Relaxed structures: Fm-3m Cu(110) on R3c Ag3AsSe3(11-20)

6 cells of Cu(110) on 1 of Ag3AsSe3(11-20), with [001] along [1-10-1]; the film is strained by +4.9% and +0.3% in the plane and −1.1% along its normal. The learned potential PET-MAD placed the film on the substrate, for up to three pairs of terminations. DFT then relaxed up to 6 Å on each side of the interface, with the rest of the substrate held and the rest of the film rigid, and the same atoms of each slab alone.

The interface (24 Ag, 8 As, 60 Cu and 24 Se atoms), relaxed in r2SCAN+rVV10:
116
Lattice="7.1638 0 0 3.4982 7.9337 0 0 0 48" pbc="T T F"
Se 2.589 0.184 6.992
Se 4.014 4.01 7.565
Ag 4.041 6.663 7.683
Ag 0.713 1.502 7.997
Se 8.773 6.748 8.921
As 3.807 0.775 8.992
Ag 1.893 3.821 9.058
As 5.469 4.712 9.311
Se 6.845 2.76 9.886
Ag 3.541 7.654 10.426
Se 2.557 0.07 11.009
Se 3.93 4.34 11.157
Ag 8.421 5.85 11.348
Ag 1.863 2.37 11.954
Ag 5.138 2.389 12.469
Ag 5.187 5.526 12.99
Se 6.269 0.176 13.06
Se 7.722 4.274 13.247
Ag 7.325 7.743 13.787
Se 3.593 2.936 14.787
As 0.408 0.924 14.974
As 2.157 4.891 14.974
Se 5.342 6.902 15.161
Ag 5.575 3.776 16.162
Se 5.973 0.307 16.702
Se 8.018 4.143 16.889
Ag 3.438 1.56 16.958
Ag 6.887 6.356 17.479
Ag 3.305 6.356 18.146
Ag 7.02 1.56 18.667
Se 4.437 4.143 18.736
Se 2.391 0.307 18.923
Ag 1.994 3.776 19.463
Se 8.924 6.902 20.464
As 3.99 0.924 20.651
As 5.739 4.891 20.651
Se 7.174 2.936 20.838
Ag 3.743 7.743 21.838
Se 4.14 4.274 22.378
Se 2.688 0.176 22.566
Ag 8.769 5.526 22.635
Ag 1.556 2.389 23.156
Ag 5.651 2.407 23.436
Ag 5.128 5.473 24.419
Se 6.171 0.172 24.574
Se 7.711 4.323 24.584
Ag 3.654 1.087 24.938
As 9.309 5.141 26.225
Se 5.574 7.301 26.178
Se 3.767 3.363 26.266
As 7.474 0.986 26.442
Ag 5.174 4.816 27.912
Se 7.82 4.607 28.123
Ag 3.037 2.221 28.547
Ag 6.534 7.321 28.616
Se 10.079 7.79 28.588
Cu 1.175 0.828 30.006
Cu 4.835 0.843 29.994
Cu 8.422 6.055 29.994
Cu 8.361 3.41 30.071
Cu 4.759 3.483 30.101
Cu 4.6 6.144 30.064
Cu 2.992 2.087 31.2
Cu 6.501 4.823 31.185
Cu 6.523 7.417 31.221
Cu 6.56 2.165 31.261
Cu 2.964 4.758 31.277
Cu 10.056 7.44 31.313
Cu 1.203 0.813 32.487
Cu 4.783 0.83 32.493
Cu 4.757 3.442 32.509
Cu 8.337 3.457 32.481
Cu 4.731 6.126 32.499
Cu 8.304 6.094 32.462
Cu 2.974 2.137 33.716
Cu 6.565 2.132 33.734
Cu 2.958 4.778 33.733
Cu 6.53 4.784 33.705
Cu 6.513 7.438 33.711
Cu 10.084 7.434 33.747
Cu 8.305 6.107 34.945
Cu 1.213 0.818 34.957
Cu 4.776 0.821 34.956
Cu 4.761 3.464 34.959
Cu 8.334 3.462 34.951
Cu 4.732 6.106 34.955
Cu 2.98 2.142 36.204
Cu 6.562 2.142 36.204
Cu 2.952 4.786 36.204
Cu 6.534 4.786 36.204
Cu 6.506 7.431 36.204
Cu 10.088 7.431 36.204
Cu 1.202 0.82 37.429
Cu 4.784 0.82 37.429
Cu 4.756 3.464 37.429
Cu 8.338 3.464 37.429
Cu 4.729 6.109 37.429
Cu 8.31 6.109 37.429
Cu 2.98 2.143 38.648
Cu 6.562 2.143 38.648
Cu 2.952 4.787 38.648
Cu 6.534 4.787 38.648
Cu 6.506 7.432 38.648
Cu 10.088 7.432 38.648
Cu 1.202 0.818 39.943
Cu 4.784 0.818 39.943
Cu 4.756 3.462 39.943
Cu 8.338 3.462 39.943
Cu 4.728 6.107 39.943
Cu 8.31 6.107 39.943
Cu 2.978 2.139 41.044
Cu 6.56 2.139 41.044
Cu 2.95 4.783 41.044
Cu 6.532 4.783 41.044
Cu 6.504 7.428 41.044
Cu 10.086 7.428 41.044

The slab of R3c Ag3AsSe3(11-20) alone (24 Ag, 8 As and 24 Se atoms), relaxed in r2SCAN+rVV10:
56
Lattice="7.1638 0 0 3.4982 7.9337 0 0 0 35.84" pbc="T T F"
Se 2.589 0.184 7.094
Se 4.014 4.01 7.667
Ag 4.041 6.663 7.785
Ag 0.713 1.502 8.099
Se 8.773 6.748 9.023
As 3.807 0.775 9.093
Ag 1.893 3.821 9.16
As 5.469 4.712 9.413
Se 6.845 2.76 9.988
Ag 3.541 7.654 10.528
Se 2.557 0.07 11.111
Se 3.93 4.34 11.259
Ag 8.421 5.85 11.45
Ag 1.863 2.37 12.056
Ag 5.138 2.389 12.571
Ag 5.187 5.526 13.092
Se 6.269 0.176 13.162
Se 7.722 4.274 13.349
Ag 7.325 7.743 13.889
Se 3.593 2.936 14.889
As 0.408 0.924 15.076
As 2.157 4.891 15.076
Se 5.342 6.902 15.263
Ag 5.575 3.776 16.264
Se 5.973 0.307 16.804
Se 8.018 4.143 16.991
Ag 3.438 1.56 17.06
Ag 6.887 6.356 17.581
Ag 3.305 6.356 18.248
Ag 7.02 1.56 18.769
Se 4.437 4.143 18.838
Se 2.391 0.307 19.025
Ag 1.994 3.776 19.565
Se 8.924 6.902 20.566
As 3.99 0.924 20.753
As 5.739 4.891 20.753
Se 7.174 2.936 20.94
Ag 3.743 7.743 21.94
Se 4.14 4.274 22.48
Se 2.688 0.176 22.667
Ag 8.769 5.526 22.737
Ag 1.556 2.389 23.258
Ag 5.442 2.399 23.827
Ag 4.809 5.858 24.375
Se 7.543 4.352 24.581
Se 6.148 0.091 24.735
Ag 7.14 7.598 25.28
Se 3.226 2.726 25.849
As 9.065 4.697 26.445
Ag 5.457 3.817 26.631
As 7.403 0.782 26.764
Se 5.194 6.736 26.802
Ag 4.32 1.496 27.72
Ag 7.603 6.648 28.026
Se 7.563 3.998 28.155
Se 6.164 0.142 28.721

The strained slab of Fm-3m Cu(110) alone (60 Cu atoms), relaxed in r2SCAN+rVV10:
60
Lattice="7.1638 0 0 3.4982 7.9337 0 0 0 24" pbc="T T F"
Cu 1.209 0.827 6.543
Cu 4.791 0.827 6.543
Cu 4.763 3.471 6.543
Cu 8.345 3.471 6.543
Cu 4.735 6.116 6.543
Cu 8.317 6.116 6.543
Cu 2.987 2.15 7.643
Cu 6.569 2.15 7.643
Cu 2.959 4.794 7.643
Cu 6.541 4.794 7.643
Cu 6.513 7.439 7.643
Cu 10.095 7.439 7.643
Cu 1.21 0.828 8.937
Cu 4.792 0.828 8.937
Cu 4.764 3.472 8.937
Cu 8.346 3.472 8.937
Cu 4.736 6.117 8.937
Cu 8.318 6.117 8.937
Cu 2.987 2.15 10.152
Cu 6.569 2.15 10.152
Cu 2.959 4.794 10.152
Cu 6.541 4.794 10.152
Cu 6.513 7.439 10.152
Cu 10.095 7.439 10.152
Cu 1.21 0.827 11.383
Cu 4.792 0.827 11.383
Cu 4.764 3.472 11.383
Cu 8.346 3.472 11.383
Cu 4.736 6.116 11.383
Cu 8.318 6.116 11.383
Cu 2.987 2.15 12.617
Cu 6.569 2.15 12.617
Cu 2.959 4.794 12.617
Cu 6.541 4.794 12.617
Cu 6.513 7.439 12.617
Cu 10.095 7.439 12.617
Cu 1.21 0.828 13.842
Cu 4.792 0.828 13.842
Cu 4.764 3.472 13.842
Cu 8.346 3.472 13.842
Cu 4.736 6.117 13.842
Cu 8.318 6.117 13.842
Cu 2.987 2.151 15.061
Cu 6.569 2.151 15.061
Cu 2.959 4.795 15.061
Cu 6.541 4.795 15.061
Cu 6.513 7.44 15.061
Cu 10.095 7.44 15.061
Cu 1.209 0.826 16.356
Cu 4.791 0.826 16.356
Cu 4.763 3.47 16.356
Cu 8.345 3.47 16.356
Cu 4.735 6.115 16.356
Cu 8.317 6.115 16.356
Cu 2.986 2.147 17.457
Cu 6.568 2.147 17.457
Cu 2.958 4.791 17.457
Cu 6.54 4.791 17.457
Cu 6.512 7.436 17.457
Cu 10.094 7.436 17.457
